Relaxed point defects in Nd5ThSb6 (C2/m)

Each is one defect in a periodic cell, named by the atoms that it adds and removes. Nearby atoms may have rearranged, and its site needn't be the most stable one. Unless it was free, the lattice is the bulk crystal's, which may come from another functional.

One Th vacancy (Nd20Sb24Th3), relaxed in r2SCAN+rVV10:
47
Lattice="-9.0936 -6.754 -7.3508 2.6015 0 14.7039 -9.0936 6.754 -7.3508" pbc="T T T"
Th -15.591 0 -11.019
Sb -14.295 -2.237 -9.2
Sb -14.295 2.237 -9.2
Nd -9.108 -2.23 -7.302
Nd -12.962 0 -7.307
Nd -9.108 2.23 -7.302
Sb -7.783 -4.508 -5.505
Sb -11.681 -2.233 -5.514
Sb -15.605 0 -5.515
Sb -7.804 0 -5.508
Sb -11.681 2.233 -5.514
Sb -7.783 4.508 -5.505
Nd -10.391 -4.446 -3.675
Nd -6.548 -2.219 -3.675
Nd -6.548 2.219 -3.675
Nd -10.391 4.446 -3.675
Sb -9.101 -2.233 -1.835
Sb -12.979 0 -1.841
Sb -5.177 0 -1.834
Sb -9.101 2.233 -1.835
Nd -7.81 -4.475 -0.017
Nd -3.879 -2.279 0.019
Nd -11.674 -2.23 -0.047
Nd -15.561 0 -0.013
Nd -7.821 0 -0.042
Nd -11.674 2.23 -0.047
Nd -3.879 2.279 0.019
Nd -7.81 4.475 -0.017
Sb -6.488 -2.237 1.85
Sb -10.409 0 1.851
Sb -2.599 0 1.857
Sb -6.488 2.237 1.85
Nd -5.141 -4.535 3.676
Nd -9.091 -2.256 3.677
Th -5.192 0 3.669
Nd -9.091 2.256 3.677
Nd -5.141 4.535 3.676
Sb -7.792 -4.509 5.502
Sb -3.906 -2.246 5.507
Sb -7.772 0 5.504
Sb 0.004 0 5.496
Sb -3.906 2.246 5.507
Sb -7.792 4.509 5.502
Nd -2.62 0 7.368
Sb -1.296 -2.245 9.204
Sb -1.296 2.245 9.204
Th 0.003 0 11.028
